Relaxed structures: Cmcm ZrSi2(010) on P42/mnm MoO2(001)

9 cells of ZrSi2(010) on 5 of MoO2(001), with [001] along [120]; the film is strained by −0.1% and −0.6% in the plane and +0.4% along its normal. The learned potential PET-MAD placed the film on the substrate, for up to three pairs of terminations. DFT then relaxed up to 6 Å on each side of the interface, with the rest of the substrate held and the rest of the film rigid, and the same atoms of each slab alone.

The interface (45 Mo, 90 O, 72 Si and 36 Zr atoms), relaxed in r2SCAN+rVV10:
243
Lattice="4.912 9.8239 0 -9.8239 4.912 0 0 0 40.32" pbc="T T F"
O -6.217 3.607 7.454
O -1.305 3.607 7.454
O -8.518 6.217 7.462
O -3.606 6.217 7.462
O 1.306 6.217 7.462
O -6.217 8.519 7.454
O -1.305 8.519 7.454
O 3.607 8.519 7.454
O -3.606 11.129 7.462
O 1.306 11.129 7.462
Mo -4.914 4.91 7.707
Mo -0.002 4.91 7.707
Mo -4.914 9.822 7.707
Mo -0.002 9.822 7.707
Mo 4.91 9.822 7.707
Mo -2.457 2.452 8.814
Mo -7.369 7.364 8.814
Mo -2.457 7.364 8.814
Mo 2.455 7.364 8.814
Mo -2.457 12.276 8.814
O -1.088 1.087 8.862
O -3.826 3.823 8.857
O 1.086 3.823 8.857
O -6 5.999 8.862
O -1.088 5.999 8.862
O -3.826 8.735 8.857
O 1.086 8.735 8.857
O -6 10.911 8.862
O -1.088 10.911 8.862
O -3.826 13.646 8.857
O -6.289 3.534 10.143
O -1.377 3.534 10.143
O -8.446 6.287 10.144
O -3.534 6.287 10.144
O 1.378 6.287 10.144
O -6.289 8.447 10.143
O -1.377 8.447 10.143
O 3.535 8.447 10.143
O -3.534 11.199 10.144
O 1.378 11.199 10.144
Mo -4.912 4.91 10.15
Mo 0.001 4.91 10.15
Mo -4.911 9.822 10.15
Mo 0.001 9.822 10.15
Mo -4.911 14.734 10.15
Mo -2.455 2.454 11.378
Mo -7.367 7.365 11.378
Mo -2.455 7.365 11.378
Mo 2.457 7.365 11.378
Mo -2.455 12.277 11.378
O -1.061 1.058 11.557
O -3.855 3.852 11.556
O 1.057 3.852 11.556
O -5.973 5.97 11.557
O -1.061 5.97 11.557
O -3.855 8.764 11.556
O 1.057 8.764 11.556
O -5.973 10.882 11.557
O -1.061 10.882 11.557
O -3.855 13.676 11.556
Mo 0 0 12.965
O -6.294 3.53 12.965
O -1.382 3.53 12.965
Mo -4.912 4.912 12.965
Mo 0 4.912 12.965
O -8.442 6.294 12.965
O -3.53 6.294 12.965
O 1.382 6.294 12.965
O -6.294 8.442 12.965
O -1.382 8.442 12.965
O 3.53 8.442 12.965
Mo -4.912 9.824 12.965
Mo 0 9.824 12.965
O -3.53 11.206 12.965
O 1.382 11.206 12.965
O -3.819 3.815 14.246
O 1.105 3.825 14.234
O -1.101 5.989 14.249
O -1.088 1.08 14.3
O -6.04 5.979 14.251
Mo 2.466 7.39 14.341
O -3.807 8.744 14.265
O 1.105 8.766 14.277
O -5.994 10.912 14.277
O -1.096 10.895 14.292
O -3.818 13.664 14.306
Mo -2.454 2.457 14.385
Mo -2.452 7.349 14.369
Mo -7.378 7.366 14.352
Mo -2.447 12.266 14.395
Mo -4.948 4.901 15.486
Mo 0.028 4.911 15.481
Mo -4.888 9.827 15.487
Mo -0.005 9.808 15.527
Mo -4.898 14.725 15.522
O -1.333 3.539 15.646
O -3.583 6.255 15.594
O 1.352 6.321 15.59
O -6.236 8.441 15.578
O -6.267 3.477 15.701
O -8.509 6.347 15.702
O -1.337 8.4 15.655
O 3.574 8.489 15.667
O -3.564 11.204 15.675
O 1.363 11.208 15.678
Mo 2.424 7.379 16.831
Mo -7.374 7.527 16.848
Mo -2.523 2.601 16.886
O -3.878 3.83 16.856
O 1.125 3.985 16.881
O -5.992 5.897 16.902
O -1.069 5.915 16.86
Mo -2.474 7.264 16.871
Mo -2.453 12.201 16.942
O -3.741 8.759 16.961
O 1.089 8.818 17.017
O -1.091 10.76 17.025
O -6.005 10.904 16.997
O -3.825 13.737 17.022
O -0.955 0.93 17.258
Mo -4.984 9.703 18.08
O -3.578 5.991 18.32
O 1.464 6.348 18.272
O -6.076 8.192 18.273
O -1.454 8.294 18.303
O 1.501 11.266 18.343
Mo -0.045 9.705 18.437
O -1.451 3.786 18.541
Mo -5.344 4.859 18.532
Mo -8.832 5.278 18.494
Mo -0.14 5.374 18.579
O 3.126 8.191 18.588
O -3.578 11.369 18.563
O -1.205 12.819 18.555
O -8.256 7.156 18.702
Zr 3.151 10.12 19.066
Zr -2.811 5.077 19.977
Zr -6.499 6.836 20.031
Zr 0.374 12.011 20.008
Zr -2.804 13.063 19.983
Zr 0.243 3.174 20.059
Zr 2.072 6.976 20.126
Zr -1.383 8.09 20.317
Zr -4.4 10.303 20.486
Si 0.921 9.34 20.826
Si -5.378 4.527 21.02
Si -8.975 5.595 20.986
Si -0.312 5.761 20.984
Si -3.906 7.598 20.96
Si -7.065 9.351 20.991
Si -1.784 10.67 20.995
Si -2.101 2.548 21.082
Si -5.351 12.714 21.157
Si -7.889 7.497 22.354
Si 0.392 7.536 22.431
Si -1.244 12.501 22.416
Si -1.275 4.251 22.515
Si -2.91 9.153 22.538
Si 1.933 10.787 22.488
Si -4.535 5.988 22.605
Si -6.19 10.884 22.556
Si -4.544 14.107 22.841
Zr -3.739 3.485 23.344
Zr -0.469 1.814 23.388
Zr -6.987 5.103 23.368
Zr 1.179 5.073 23.36
Zr -2.065 6.706 23.363
Zr -5.42 8.398 23.35
Zr 2.783 8.386 23.386
Zr -0.456 9.993 23.366
Zr -3.68 11.644 23.387
Si -2.099 2.641 25.507
Si 0.358 3.46 25.505
Si -5.374 4.279 25.507
Si -2.917 5.098 25.505
Si -8.649 5.916 25.507
Si -0.462 5.916 25.507
Si -6.192 6.735 25.505
Si 1.995 6.735 25.505
Si -3.737 7.553 25.507
Si -1.28 8.372 25.505
Si -7.011 9.191 25.507
Si 1.175 9.191 25.507
Si -4.554 10.01 25.505
Si 3.632 10.01 25.505
Si -2.099 10.828 25.507
Si 0.358 11.647 25.505
Si -5.374 12.465 25.507
Si -2.917 13.284 25.505
Zr -1.278 4.279 27.65
Zr -4.553 5.917 27.65
Zr -7.827 7.554 27.65
Zr 0.359 7.554 27.65
Zr -2.915 9.191 27.65
Zr -6.19 10.828 27.65
Zr 1.997 10.828 27.65
Zr -1.278 12.466 27.65
Zr -4.553 14.103 27.65
Si -0.46 1.823 28.457
Si -3.734 3.46 28.457
Si -7.009 5.098 28.457
Si 1.178 5.098 28.457
Si -2.097 6.735 28.457
Si -5.372 8.372 28.457
Si 2.815 8.372 28.457
Si -0.46 10.009 28.457
Si -3.734 11.647 28.457
Si 0.359 3.46 30.012
Si -2.915 5.097 30.012
Si -6.19 6.735 30.012
Si 1.997 6.735 30.012
Si -1.278 8.372 30.012
Si -4.553 10.009 30.012
Si 3.634 10.009 30.012
Si 0.359 11.647 30.012
Si -2.915 13.284 30.012
Zr -2.096 2.641 30.762
Zr -5.371 4.278 30.762
Zr -8.646 5.915 30.762
Zr -0.459 5.915 30.762
Zr -3.734 7.553 30.762
Zr -7.008 9.19 30.762
Zr 1.178 9.19 30.762
Zr -2.096 10.827 30.762
Zr -5.371 12.465 30.762
Si -0.464 1.816 32.94
Si -3.739 3.454 32.94
Si -1.281 4.282 32.938
Si -7.014 5.091 32.94
Si 1.173 5.091 32.94
Si -4.555 5.92 32.938
Si -2.102 6.728 32.94
Si -7.83 7.557 32.938
Si 0.357 7.557 32.938
Si -5.376 8.366 32.94
Si 2.81 8.366 32.94
Si -2.918 9.194 32.938
Si -0.464 10.003 32.94
Si -6.193 10.832 32.938
Si 1.994 10.832 32.938
Si -3.739 11.64 32.94
Si -1.281 12.469 32.938
Si -4.555 14.106 32.938

The strained slab of Cmcm ZrSi2(010) alone (72 Si and 36 Zr atoms), relaxed in r2SCAN+rVV10:
108
Lattice="4.912 9.8239 0 -9.8239 4.912 0 0 0 25.6" pbc="T T F"
Si -5.38 4.27 5.678
Si -0.474 5.903 5.678
Si -5.383 12.454 5.709
Zr -2.927 5.086 6.427
Zr 1.982 6.723 6.429
Zr -2.923 13.273 6.429
Zr 0.351 3.494 6.504
Zr -6.204 6.678 6.504
Zr -1.295 8.313 6.501
Zr -4.557 10.038 6.505
Zr 3.616 9.958 6.505
Zr 0.354 11.683 6.501
Si -2.111 2.654 7.137
Si -8.655 5.883 7.132
Si -3.742 7.518 7.137
Si -7.023 9.201 7.132
Si 1.167 9.159 7.134
Si -2.108 10.837 7.134
Si -1.204 4.396 8.495
Si -4.649 5.777 8.495
Si 0.263 7.415 8.492
Si -6.116 10.947 8.488
Si -1.205 12.581 8.492
Si -4.65 13.962 8.488
Si -7.839 7.542 8.651
Si -2.926 9.179 8.653
Si 1.985 10.817 8.653
Zr -0.471 1.811 9.465
Zr -3.675 3.456 9.5
Zr -7.09 5.079 9.499
Zr 1.236 5.093 9.499
Zr -2.178 6.716 9.5
Zr -5.382 8.361 9.465
Zr 2.733 8.354 9.498
Zr -0.471 9.998 9.464
Zr -3.675 11.642 9.498
Si -2.109 2.63 11.618
Si 0.348 3.449 11.616
Si -5.383 4.267 11.618
Si -2.927 5.086 11.616
Si -8.658 5.904 11.618
Si -0.472 5.904 11.618
Si -6.201 6.723 11.616
Si 1.985 6.724 11.616
Si -3.746 7.542 11.618
Si -1.289 8.361 11.616
Si -7.021 9.179 11.618
Si 1.166 9.179 11.618
Si -4.564 9.998 11.616
Si 3.623 9.998 11.616
Si -2.109 10.816 11.618
Si 0.348 11.636 11.616
Si -5.383 12.454 11.618
Si -2.927 13.273 11.616
Zr -1.287 4.268 13.761
Zr -4.562 5.905 13.761
Zr -7.837 7.542 13.761
Zr 0.35 7.542 13.761
Zr -2.925 9.18 13.761
Zr -6.199 10.817 13.761
Zr 1.987 10.817 13.761
Zr -1.287 12.454 13.761
Zr -4.562 14.092 13.761
Si -0.469 1.811 14.568
Si -3.744 3.449 14.568
Si -7.019 5.086 14.568
Si 1.168 5.086 14.568
Si -2.107 6.723 14.568
Si -5.381 8.361 14.568
Si 2.805 8.361 14.568
Si -0.469 9.998 14.568
Si -3.744 11.635 14.568
Si 0.35 3.449 16.123
Si -2.925 5.086 16.123
Si -6.199 6.723 16.123
Si 1.987 6.723 16.123
Si -1.287 8.361 16.123
Si -4.562 9.998 16.123
Si 3.625 9.998 16.123
Si 0.35 11.635 16.123
Si -2.925 13.273 16.123
Zr -2.106 2.629 16.872
Zr -5.38 4.267 16.872
Zr -8.655 5.904 16.872
Zr -0.468 5.904 16.872
Zr -3.743 7.541 16.872
Zr -7.018 9.178 16.872
Zr 1.169 9.178 16.872
Zr -2.106 10.816 16.872
Zr -5.38 12.453 16.872
Si -1.29 4.271 19.049
Si -4.565 5.908 19.049
Si -7.839 7.546 19.049
Si 0.347 7.546 19.049
Si -2.927 9.183 19.049
Si -6.202 10.82 19.049
Si 1.984 10.82 19.049
Si -1.29 12.458 19.049
Si -4.565 14.095 19.049
Si -0.474 1.805 19.051
Si -3.749 3.442 19.051
Si -7.023 5.08 19.051
Si 1.163 5.08 19.051
Si -2.111 6.717 19.051
Si -5.386 8.354 19.051
Si 2.801 8.354 19.051
Si -0.474 9.992 19.051
Si -3.749 11.629 19.051

The interface (45 Mo, 90 O, 72 Si and 36 Zr atoms), relaxed in r2SCAN+rVV10:
243
Lattice="4.912 9.8239 0 -9.8239 4.912 0 0 0 40.32" pbc="T T F"
O -6.217 3.607 7.291
O -1.305 3.607 7.291
O -8.518 6.217 7.299
O -3.606 6.217 7.299
O 1.306 6.217 7.299
O -6.217 8.519 7.291
O -1.305 8.519 7.291
O 3.607 8.519 7.291
O -3.606 11.129 7.299
O 1.306 11.129 7.299
Mo -4.914 4.91 7.544
Mo -0.002 4.91 7.544
Mo -4.914 9.822 7.544
Mo -0.002 9.822 7.544
Mo 4.91 9.822 7.544
O -1.088 1.087 8.699
Mo -2.457 2.452 8.651
O -3.826 3.823 8.694
O 1.086 3.823 8.694
O -6 5.999 8.699
O -1.088 5.999 8.699
Mo -7.369 7.364 8.651
Mo -2.457 7.364 8.651
Mo 2.455 7.364 8.651
O -3.826 8.735 8.694
O 1.086 8.735 8.694
O -6 10.911 8.699
O -1.088 10.911 8.699
Mo -2.457 12.276 8.651
O -3.826 13.646 8.694
O -6.289 3.534 9.98
O -1.377 3.534 9.98
Mo -4.912 4.91 9.987
Mo 0.001 4.91 9.987
O -8.446 6.287 9.981
O -3.534 6.287 9.981
O 1.378 6.287 9.981
O -6.289 8.447 9.98
O -1.377 8.447 9.98
O 3.535 8.447 9.98
Mo -4.911 9.822 9.987
Mo 0.001 9.822 9.987
O -3.534 11.199 9.981
O 1.378 11.199 9.981
Mo -4.911 14.734 9.987
Mo -2.455 2.454 11.215
Mo -7.367 7.365 11.215
Mo -2.455 7.365 11.215
Mo 2.457 7.365 11.215
Mo -2.455 12.277 11.215
O -1.061 1.058 11.394
O -3.855 3.852 11.393
O 1.057 3.852 11.393
O -5.973 5.97 11.394
O -1.061 5.97 11.394
O -3.855 8.764 11.393
O 1.057 8.764 11.393
O -5.973 10.882 11.394
O -1.061 10.882 11.394
O -3.855 13.676 11.393
Mo 0 0 12.802
O -6.294 3.53 12.802
O -1.382 3.53 12.802
Mo -4.912 4.912 12.802
Mo 0 4.912 12.802
O -8.442 6.294 12.802
O -3.53 6.294 12.802
O 1.382 6.294 12.802
O -6.294 8.442 12.802
O -1.382 8.442 12.802
O 3.53 8.442 12.802
Mo -4.912 9.824 12.802
Mo 0 9.824 12.802
O -3.53 11.206 12.802
O 1.382 11.206 12.802
O -1.092 1.08 14.115
O -3.82 3.833 14.114
O 1.062 3.815 14.107
O -5.984 6.016 14.106
O -1.088 6.009 14.103
O -3.834 8.729 14.128
O 1.089 8.727 14.102
O -5.989 10.919 14.129
O -1.062 10.921 14.106
O -3.84 13.632 14.107
Mo -2.456 2.457 14.186
Mo -7.382 7.373 14.185
Mo -2.447 7.378 14.216
Mo 2.447 7.358 14.217
Mo -2.442 12.276 14.186
Mo -0.027 4.9 15.341
Mo -4.899 4.951 15.332
Mo 0.027 9.836 15.341
Mo -4.925 14.698 15.334
O -6.255 3.594 15.445
O -8.481 6.23 15.444
Mo -4.912 9.824 15.399
O -1.379 3.537 15.485
O -3.488 6.267 15.509
O 1.34 6.267 15.491
O -6.318 8.497 15.463
O -1.338 8.468 15.49
O 3.489 8.469 15.51
O -3.506 11.152 15.464
O 1.378 11.2 15.483
Mo -2.46 2.457 16.713
Mo -7.459 7.392 16.656
Mo -2.366 12.257 16.658
O 0.934 3.84 16.82
O -5.905 6.132 16.846
Mo -2.34 7.33 16.751
Mo 2.342 7.404 16.752
O -3.832 8.735 16.849
O -5.989 10.912 16.849
O -0.936 10.896 16.815
O -3.92 13.518 16.849
O -1.12 1.007 16.869
O -3.795 3.908 16.87
O -0.995 5.886 16.867
O 0.997 8.845 16.861
O -6.325 3.598 18.03
O -8.411 6.225 18.025
Mo -4.83 5.06 18.056
O -6.556 8.53 18.068
Mo 4.826 9.682 18.058
Mo -4.91 9.821 18.13
O -3.264 11.118 18.07
O -3.443 6.508 18.246
O 1.467 6.473 18.334
O 3.449 8.221 18.251
O -1.46 8.257 18.331
O -1.47 3.28 18.421
Mo 0.273 5 18.429
Mo -0.272 9.739 18.429
O 1.455 11.44 18.407
Si -2.451 2.426 19.504
Si -4.128 7.378 19.601
Si -7.295 8.838 19.579
Si -2.518 10.797 19.576
Si -5.684 12.252 19.597
Si -6.079 3.935 19.696
Si -8.634 5.877 19.691
Si -0.924 5.676 20.397
Si 0.94 9.046 20.379
Zr 1.68 6.469 20.632
Zr -1.665 8.254 20.627
Zr 0.031 3.197 20.716
Zr -0.018 11.523 20.718
Zr -3.407 4.935 20.768
Zr -4.905 9.815 20.818
Zr 3.427 9.775 20.767
Zr -6.44 6.522 20.884
Zr -3.368 13.111 20.881
Si 0.007 7.36 22.849
Si -0.812 1.63 22.872
Si -4.084 3.264 22.873
Si -1.642 4.079 22.877
Si -7.36 4.903 22.917
Si 0.831 4.873 22.863
Si -4.904 5.719 22.941
Si -2.452 6.56 22.872
Si -8.157 7.365 22.9
Si -5.708 8.166 22.935
Si 2.467 8.156 22.874
Si -3.246 9.001 22.893
Si -0.816 9.844 22.863
Si -6.562 10.629 22.894
Si 1.657 10.637 22.878
Si -4.1 11.464 22.934
Si -1.653 12.265 22.9
Si -4.903 13.91 22.942
Zr -2.448 2.447 25.056
Zr -5.723 4.084 25.056
Zr -8.998 5.721 25.056
Zr -0.811 5.721 25.056
Zr -4.086 7.359 25.056
Zr -7.36 8.996 25.056
Zr 0.826 8.996 25.056
Zr -2.448 10.633 25.056
Zr -5.723 12.271 25.056
Si 0.008 3.265 25.863
Si -3.267 4.902 25.863
Si -6.541 6.54 25.863
Si 1.645 6.54 25.863
Si -1.629 8.177 25.863
Si -4.904 9.815 25.863
Si 3.283 9.815 25.863
Si 0.008 11.452 25.863
Si -3.267 13.089 25.863
Si -1.629 4.086 27.402
Si -4.903 5.723 27.402
Si -8.178 7.36 27.402
Si 0.009 7.36 27.402
Si -3.266 8.998 27.402
Si -6.541 10.635 27.402
Si 1.646 10.635 27.402
Si -1.629 12.272 27.402
Si -4.903 13.91 27.402
Zr -0.81 1.63 28.207
Zr -4.085 3.267 28.207
Zr -7.36 4.904 28.207
Zr 0.827 4.904 28.207
Zr -2.448 6.542 28.207
Zr -5.722 8.179 28.207
Zr 2.464 8.179 28.207
Zr -0.81 9.816 28.207
Zr -4.085 11.454 28.207
Si -2.446 2.45 30.356
Si 0.008 3.269 30.358
Si -5.721 4.087 30.356
Si -3.266 4.906 30.358
Si -8.995 5.724 30.356
Si -0.809 5.724 30.356
Si -6.541 6.543 30.358
Si 1.646 6.543 30.358
Si -4.083 7.362 30.356
Si -1.629 8.181 30.358
Si -7.358 8.999 30.356
Si 0.829 8.999 30.356
Si -4.904 9.818 30.358
Si 3.283 9.818 30.358
Si -2.446 10.636 30.356
Si 0.008 11.455 30.358
Si -5.721 12.274 30.356
Si -3.266 13.093 30.358
Zr -1.632 4.085 32.474
Zr -4.907 5.722 32.474
Zr -8.182 7.359 32.474
Zr 0.005 7.359 32.474
Zr -3.27 8.996 32.474
Zr -6.544 10.634 32.474
Zr 1.642 10.634 32.474
Zr -1.632 12.271 32.474
Zr -4.907 13.908 32.474
Si -0.815 1.628 33.078
Si -4.089 3.265 33.078
Si -7.364 4.902 33.078
Si 0.823 4.902 33.078
Si -2.452 6.54 33.078
Si -5.727 8.177 33.078
Si 2.46 8.177 33.078
Si -0.815 9.814 33.078
Si -4.089 11.452 33.078

The strained slab of Cmcm ZrSi2(010) alone (72 Si and 36 Zr atoms), relaxed in r2SCAN+rVV10:
108
Lattice="4.912 9.8239 0 -9.8239 4.912 0 0 0 25.92" pbc="T T F"
Si -2.44 2.443 6.519
Si -5.715 4.081 6.519
Si -8.989 5.718 6.519
Si -0.803 5.718 6.519
Si -4.077 7.355 6.519
Si -7.352 8.993 6.519
Si 0.835 8.993 6.519
Si -2.44 10.63 6.519
Si -5.715 12.267 6.519
Zr 0.016 3.262 7.108
Zr -3.259 4.899 7.108
Zr -6.533 6.537 7.108
Zr 1.653 6.537 7.108
Zr -1.621 8.174 7.108
Zr -4.896 9.811 7.108
Zr 3.291 9.811 7.108
Zr 0.016 11.449 7.108
Zr -3.259 13.086 7.108
Si -0.804 1.625 9.234
Si -4.078 3.263 9.234
Si -1.622 4.08 9.241
Si -7.353 4.9 9.234
Si 0.834 4.9 9.234
Si -4.896 5.717 9.241
Si -2.441 6.537 9.234
Si -8.171 7.355 9.241
Si 0.015 7.355 9.241
Si -5.716 8.175 9.234
Si 2.471 8.175 9.234
Si -3.259 8.992 9.241
Si -0.804 9.812 9.234
Si -6.534 10.63 9.241
Si 1.653 10.63 9.241
Si -4.078 11.449 9.234
Si -1.622 12.267 9.241
Si -4.896 13.904 9.241
Zr -2.442 2.443 11.384
Zr -5.717 4.08 11.384
Zr -8.991 5.718 11.384
Zr -0.805 5.718 11.384
Zr -4.079 7.355 11.384
Zr -7.354 8.992 11.384
Zr 0.833 8.992 11.384
Zr -2.442 10.63 11.384
Zr -5.717 12.267 11.384
Si 0.014 3.262 12.191
Si -3.26 4.899 12.191
Si -6.535 6.536 12.191
Si 1.652 6.536 12.191
Si -1.623 8.174 12.191
Si -4.897 9.811 12.191
Si 3.289 9.811 12.191
Si 0.014 11.448 12.191
Si -3.26 13.086 12.191
Si -1.622 4.082 13.73
Si -4.897 5.719 13.73
Si -8.172 7.357 13.73
Si 0.015 7.357 13.73
Si -3.26 8.994 13.73
Si -6.534 10.631 13.73
Si 1.652 10.631 13.73
Si -1.622 12.269 13.73
Si -4.897 13.906 13.73
Zr -0.804 1.626 14.536
Zr -4.079 3.264 14.536
Zr -7.353 4.901 14.536
Zr 0.833 4.901 14.536
Zr -2.441 6.538 14.536
Zr -5.716 8.175 14.536
Zr 2.471 8.175 14.536
Zr -0.804 9.813 14.536
Zr -4.079 11.45 14.536
Si -2.44 2.446 16.684
Si 0.015 3.265 16.686
Si -5.714 4.083 16.684
Si -3.26 4.902 16.686
Si -8.989 5.721 16.684
Si -0.802 5.721 16.684
Si -6.535 6.54 16.686
Si 1.652 6.54 16.686
Si -4.077 7.358 16.684
Si -1.623 8.177 16.686
Si -7.352 8.995 16.684
Si 0.835 8.995 16.684
Si -4.897 9.815 16.686
Si 3.289 9.815 16.686
Si -2.44 10.633 16.684
Si 0.015 11.452 16.686
Si -5.714 12.27 16.684
Si -3.26 13.089 16.686
Zr -1.626 4.081 18.802
Zr -4.901 5.718 18.802
Zr -8.175 7.355 18.802
Zr 0.012 7.355 18.802
Zr -3.263 8.993 18.802
Zr -6.538 10.63 18.802
Zr 1.649 10.63 18.802
Zr -1.626 12.268 18.802
Zr -4.9 13.905 18.802
Si -0.808 1.624 19.406
Si -4.083 3.261 19.406
Si -7.358 4.899 19.406
Si 0.829 4.899 19.406
Si -2.446 6.536 19.406
Si -5.72 8.173 19.406
Si 2.466 8.173 19.406
Si -0.808 9.811 19.406
Si -4.083 11.448 19.406

The interface (45 Mo, 90 O, 72 Si and 36 Zr atoms), relaxed in r2SCAN+rVV10:
243
Lattice="4.912 9.8239 0 -9.8239 4.912 0 0 0 40.32" pbc="T T F"
O -6.217 3.607 7.46
O -1.305 3.607 7.46
O -8.518 6.217 7.467
O -3.606 6.217 7.467
O 1.306 6.217 7.467
O -6.217 8.519 7.46
O -1.305 8.519 7.46
O 3.607 8.519 7.46
O -3.606 11.129 7.467
O 1.306 11.129 7.467
Mo -4.914 4.91 7.713
Mo -0.002 4.91 7.713
Mo -4.914 9.822 7.713
Mo -0.002 9.822 7.713
Mo 4.91 9.822 7.713
Mo -2.457 2.452 8.82
Mo -7.369 7.364 8.82
Mo -2.457 7.364 8.82
Mo 2.455 7.364 8.82
Mo -2.457 12.276 8.82
O -1.088 1.087 8.867
O -3.826 3.823 8.863
O 1.086 3.823 8.863
O -6 5.999 8.867
O -1.088 5.999 8.867
O -3.826 8.735 8.863
O 1.086 8.735 8.863
O -6 10.911 8.867
O -1.088 10.911 8.867
O -3.826 13.646 8.863
O -6.289 3.534 10.148
O -1.377 3.534 10.148
O -8.446 6.287 10.15
O -3.534 6.287 10.15
O 1.378 6.287 10.15
O -6.289 8.447 10.148
O -1.377 8.447 10.148
O 3.535 8.447 10.148
O -3.534 11.199 10.15
O 1.378 11.199 10.15
Mo -4.912 4.91 10.156
Mo 0.001 4.91 10.156
Mo -4.911 9.822 10.156
Mo 0.001 9.822 10.156
Mo -4.911 14.734 10.156
Mo -2.455 2.454 11.383
Mo -7.367 7.365 11.383
Mo -2.455 7.365 11.383
Mo 2.457 7.365 11.383
Mo -2.455 12.277 11.383
O -1.061 1.058 11.563
O -3.855 3.852 11.562
O 1.057 3.852 11.562
O -5.973 5.97 11.563
O -1.061 5.97 11.563
O -3.855 8.764 11.562
O 1.057 8.764 11.562
O -5.973 10.882 11.563
O -1.061 10.882 11.563
O -3.855 13.676 11.562
Mo 0 0 12.97
O -6.294 3.53 12.97
O -1.382 3.53 12.97
Mo -4.912 4.912 12.97
Mo 0 4.912 12.97
O -8.442 6.294 12.97
O -3.53 6.294 12.97
O 1.382 6.294 12.97
O -6.294 8.442 12.97
O -1.382 8.442 12.97
O 3.53 8.442 12.97
Mo -4.912 9.824 12.97
Mo 0 9.824 12.97
O -3.53 11.206 12.97
O 1.382 11.206 12.97
O -1.087 1.105 14.281
O -3.853 3.849 14.333
O 1.093 3.817 14.278
O -5.987 5.968 14.325
O -1.098 6.002 14.269
O -3.84 8.709 14.255
O 1.063 8.77 14.31
O -6.008 10.914 14.253
O -1.032 10.89 14.334
O -3.791 13.656 14.267
Mo -2.46 2.463 14.436
Mo -7.356 7.364 14.397
Mo -2.477 7.357 14.4
Mo 2.455 7.393 14.357
Mo -2.431 12.257 14.379
Mo -9.775 4.937 15.507
Mo 0.014 4.95 15.515
Mo -4.915 9.816 15.494
O -6.288 3.517 15.65
O 1.401 6.271 15.61
O 3.608 8.468 15.575
O -3.558 11.159 15.585
O -1.353 3.55 15.695
Mo -4.93 4.889 15.706
O -8.452 6.338 15.701
O -3.578 6.256 15.663
O -6.286 8.443 15.666
O -1.42 8.47 15.655
O 1.402 11.154 15.725
Mo 0.007 9.807 15.751
Mo -2.383 2.407 16.944
Mo 2.595 7.368 16.871
Mo -2.582 7.456 16.911
O 1.12 8.645 16.948
O -5.912 10.782 16.937
Mo -2.552 12.24 16.921
O -0.959 1.081 17.006
O -3.817 3.746 17.011
O 1.053 3.932 16.999
O -1.055 6.025 16.962
Mo -7.377 7.437 16.961
O -3.944 8.782 16.961
O -3.83 13.815 16.974
O -6.032 6.026 17.078
O -1.108 10.832 17.082
O -6.377 3.477 18.172
Mo -5.053 4.678 18.218
O 1.551 6.28 18.192
O -1.492 8.341 18.201
O 3.628 8.473 18.158
O -3.663 11.343 18.196
Mo 0.104 5.18 18.287
Mo -0.066 9.522 18.308
O 1.428 11.039 18.405
O -1.51 3.685 18.517
O -3.348 6.262 18.486
Mo -4.919 14.71 18.543
O -8.506 6.688 18.552
O -6.327 8.395 18.612
Mo -5.055 10.127 18.704
Si -1.936 3.687 20.147
Si -3.151 6.577 20.124
Si 1.369 10.93 20.091
Si 2.987 6.171 20.23
Si -8.655 7.097 20.176
Si -6.002 8.004 20.214
Si -0.448 7.02 20.282
Si -4.414 3.365 20.419
Si -7.975 4.584 20.404
Si 1.717 8.273 20.428
Si -3.61 8.991 20.396
Si -1.278 10.04 20.447
Si -1.145 1.347 20.494
Si -5.467 5.637 20.495
Si 0.586 4.71 20.605
Si -4.372 11.457 20.627
Si -2.07 12.281 20.632
Si 4.348 8.734 20.688
Zr -7.05 6.517 22.442
Zr -2.069 8.125 22.421
Zr -0.455 3.17 22.527
Zr -3.679 4.904 22.499
Zr -5.381 9.762 22.515
Zr 1.188 6.508 22.551
Zr 2.783 9.766 22.616
Zr -0.409 11.477 22.604
Zr -3.717 13.027 22.747
Si 1.991 4.032 23.331
Si -1.254 5.68 23.342
Si -4.544 7.323 23.329
Si 0.341 8.965 23.328
Si -2.902 10.563 23.349
Si 0.361 0.761 23.356
Si -2.886 2.439 23.352
Si -6.159 4.092 23.355
Si 3.626 7.301 23.359
Si -1.27 1.591 24.888
Si -4.544 3.228 24.888
Si -7.819 4.865 24.888
Si 0.368 4.865 24.888
Si -2.907 6.502 24.888
Si -6.182 8.14 24.888
Si 2.005 8.14 24.888
Si -1.27 9.777 24.888
Si -4.544 11.414 24.888
Zr 1.186 2.409 25.694
Zr -2.088 4.047 25.694
Zr -5.363 5.684 25.694
Zr 2.824 5.684 25.694
Zr -0.451 7.321 25.694
Zr -3.726 8.959 25.694
Zr 4.461 8.959 25.694
Zr 1.186 10.596 25.694
Zr -2.088 12.233 25.694
Si 0.369 0.771 27.837
Si -2.905 2.409 27.837
Si -0.45 3.227 27.836
Si -6.18 4.046 27.837
Si 2.007 4.046 27.837
Si -3.725 4.864 27.836
Si -1.268 5.683 27.837
Si -7 6.502 27.836
Si 1.187 6.502 27.836
Si -4.543 7.321 27.837
Si 3.644 7.321 27.837
Si -2.088 8.139 27.836
Si 0.369 8.958 27.837
Si -5.362 9.776 27.836
Si 2.824 9.776 27.836
Si -2.905 10.595 27.837
Si -0.45 11.414 27.836
Si -3.725 13.051 27.836
Zr -1.272 1.588 29.952
Zr -4.546 3.226 29.952
Zr -7.821 4.863 29.952
Zr 0.366 4.863 29.952
Zr -2.909 6.5 29.952
Zr -6.184 8.138 29.952
Zr 2.003 8.138 29.952
Zr -1.272 9.775 29.952
Zr -4.546 11.412 29.952
Si 1.185 2.407 30.864
Si -2.09 4.044 30.864
Si -5.364 5.682 30.864
Si 2.822 5.682 30.864
Si -0.452 7.319 30.864
Si -3.727 8.956 30.864
Si 4.46 8.956 30.864
Si 1.185 10.594 30.864
Si -2.09 12.231 30.864
Si -0.455 3.225 32.551
Si -3.73 4.863 32.551
Si -7.004 6.5 32.551
Si 1.182 6.5 32.551
Si -2.092 8.137 32.551
Si -5.367 9.775 32.551
Si 2.82 9.775 32.551
Si -0.455 11.412 32.551
Si -3.73 13.049 32.551
Zr 0.364 0.771 32.895
Zr -2.911 2.408 32.895
Zr -6.185 4.046 32.895
Zr 2.001 4.046 32.895
Zr -1.273 5.683 32.895
Zr -4.548 7.32 32.895
Zr 3.639 7.32 32.895
Zr 0.364 8.957 32.895
Zr -2.911 10.595 32.895
